Relaxed structures from a DFT study of these cases:
- solid Zn(C7H9N)2(C2H3OS)2 (C7H9N has SMILES Cc1cncc(C)c1, C2H3OS has SMILES CC(=O)[S-]); molecular crystal, 2 formula units per primitive cell
- gaseous Zn(C7H9N)2(C2H3OS)2 (C7H9N has SMILES Cc1cncc(C)c1, C2H3OS has SMILES CC(=O)[S-]); 2 formula units per primitive cell

They can include metastable forms, forms that only their symmetry keeps from distorting, and reference structures, such as a clean host or a free molecule. Many lattices were held, and may come from another functional.

The crystal (Zn(C7H9N)2(C2H3OS)2), relaxed in rev-vdW-DF2 with the lattice free:
{"group": "P-1", "cell": {"a": 7.805, "b": 9.295, "c": 13.876, "alpha": 92.37, "beta": 93.95, "gamma": 101.48}, "sites": [["C", "2i", 0.0248, 0.6254, 0.8567], ["C", "2i", 0.134, 0.1483, 0.65], ["C", "2i", 0.1351, 0.8951, 0.1021], ["C", "2i", 0.1429, 0.4361, 0.0975], ["C", "2i", 0.1618, 0.4268, 0.4285], ["C", "2i", 0.1991, 0.0162, 0.6137], ["C", "2i", 0.2331, 0.998, 0.5169], ["C", "2i", 0.2343, 0.9099, 0.6764], ["C", "2i", 0.2716, 0.0258, 0.0808], ["C", "2i", 0.2911, 0.3667, 0.3698], ["C", "2i", 0.3012, 0.0656, 0.9866], ["C", "2i", 0.3045, 0.8793, 0.4853], ["C", "2i", 0.3416, 0.7822, 0.5542], ["C", "2i", 0.3419, 0.8577, 0.3817], ["C", "2i", 0.3726, 0.1143, 0.1563], ["C", "2i", 0.4254, 0.1912, 0.9695], ["C", "2i", 0.4509, 0.2398, 0.8687], ["C", "2i", 0.4789, 0.7289, 0.9503], ["H", "2i", 0.0266, 0.9323, 0.1361], ["H", "2i", 0.0363, 0.3472, 0.4233], ["H", "2i", 0.0502, 0.1861, 0.5936], ["H", "2i", 0.0602, 0.1259, 0.7143], ["H", "2i", 0.081, 0.8294, 0.0353], ["H", "2i", 0.1409, 0.5335, 0.4041], ["H", "2i", 0.1434, 0.547, 0.0727], ["H", "2i", 0.1613, 0.3618, 0.0369], ["H", "2i", 0.1883, 0.8243, 0.1532], ["H", "2i", 0.2036, 0.9127, 0.752], ["H", "2i", 0.207, 0.0784, 0.4651], ["H", "2i", 0.2157, 0.4423, 0.5048], ["H", "2i", 0.2221, 0.8025, 0.3373], ["H", "2i", 0.2268, 0.9964, 0.926], ["H", "2i", 0.2454, 0.2405, 0.6703], ["H", "2i", 0.2534, 0.4436, 0.1529], ["H", "2i", 0.344, 0.2945, 0.8435], ["H", "2i", 0.3527, 0.0924, 0.2318], ["H", "2i", 0.3774, 0.631, 0.958], ["H", "2i", 0.3888, 0.9646, 0.3514], ["H", "2i", 0.4025, 0.6897, 0.5349], ["H", "2i", 0.4251, 0.6814, 0.1354], ["H", "2i", 0.4394, 0.7882, 0.3743], ["H", "2i", 0.4485, 0.1452, 0.8176], ["N", "2i", 0.3058, 0.7964, 0.6473], ["N", "2i", 0.4954, 0.233, 0.1412], ["O", "2i", 0.0867, 0.7592, 0.8624], ["O", "2i", 0.2715, 0.2332, 0.3499], ["S", "2i", 0.1181, 0.4936, 0.7956], ["S", "2i", 0.4706, 0.4986, 0.3371], ["Zn", "2i", 0.3629, 0.6438, 0.742]]}

A free molecule (18 C, 24 H, 2 N, 2 O, 2 S and 1 Zn atoms), relaxed in rev-vdW-DF2:
49
pbc="F F F"
H -0.82 3.462 3.41
H 3.684 -0.265 -3.255
H -3.066 0.733 0.937
H 0.935 -0.06 1.625
H 1.088 -2.922 -1.061
H -0.043 1.033 -1.497
H 0.52 -5.303 2.349
H 0.765 -4.128 3.665
H 2.124 -4.499 2.577
H -5.142 0.183 -2.659
H -3.902 0.582 -3.872
H -4.467 1.857 -2.766
H -3.439 3.439 3.401
H -4.25 2.512 2.111
H -3.292 3.952 1.708
H 2.322 1.336 2.996
H 1.484 2.188 4.316
H 1.945 3.072 2.85
H 3.799 -2.937 -3.478
H 3.036 -3.845 -2.147
H 4.395 -2.748 -1.817
H 1.25 2.627 -2.739
H 2.288 1.978 -4.033
H 3 2.423 -2.472
O 1.371 -2.224 1.625
O -2.227 1.268 -1.648
S -0.944 -3.379 0.969
S -3.182 -1.189 -1.228
C -0.89 2.56 2.791
C 2.772 -0.46 -2.68
C -2.147 1.06 1.43
C 0.103 0.627 1.802
C 1.347 -1.944 -1.474
C 0.724 0.281 -1.701
C 0.624 -3.205 1.743
C -3.111 0.437 -1.891
C -2.112 2.219 2.207
C 0.244 1.764 2.599
C 2.523 -1.749 -2.199
C 1.871 0.582 -2.439
N -1.067 0.289 1.231
N 0.474 -0.954 -1.23
C 1.033 -4.373 2.624
C -4.243 0.784 -2.843
C -3.34 3.071 2.369
C 1.57 2.105 3.222
C 3.485 -2.882 -2.424
C 2.111 1.977 -2.946
Zn -1.202 -1.338 -0.058

A free molecule (18 C, 24 H, 2 N, 2 O, 2 S and 1 Zn atoms), relaxed in rev-vdW-DF2:
49
pbc="F F F"
H -0.176 2.988 3.919
H 3.309 -0.081 -3.655
H -2.886 0.818 1.357
H 1.087 -0.33 1.457
H -0.12 1.227 -1.376
H 0.731 -2.817 -1.538
H 0.333 -5.574 1.584
H 0.776 -4.601 3.008
H 2.004 -4.906 1.757
H -4.245 1.381 -3.299
H -4.575 2.521 -1.973
H -5.371 0.899 -2.008
H -2.836 3.039 4.234
H -3.786 2.517 2.819
H -2.71 3.926 2.702
H 2.71 0.724 2.875
H 2.098 1.502 4.355
H 2.491 2.491 2.937
H 2.032 2.331 -4.008
H 2.914 2.526 -2.483
H 1.17 2.876 -2.549
H 2.487 -3.722 -2.928
H 3.952 -2.773 -2.598
H 3.2 -2.701 -4.203
O 1.345 -2.492 1.156
O -2.277 1.627 -1.234
S -1.113 -3.39 0.631
S -3.389 -0.789 -1.01
C -0.384 2.198 3.189
C 2.444 -0.287 -3.016
C -1.897 1.007 1.782
C 0.338 0.377 1.824
C 0.562 0.459 -1.748
C 1.027 -1.814 -1.855
C 0.535 -3.425 1.239
C -3.253 0.903 -1.468
C -1.686 2.029 2.708
C 0.654 1.37 2.754
C 1.655 0.773 -2.56
C 2.141 -1.607 -2.67
N -0.91 0.205 1.351
N 0.261 -0.807 -1.405
C 0.934 -4.721 1.923
C -4.451 1.457 -2.219
C -2.816 2.92 3.14
C 2.063 1.526 3.255
C 1.955 2.202 -2.917
C 2.985 -2.763 -3.126
Zn -1.314 -1.22 -0.111
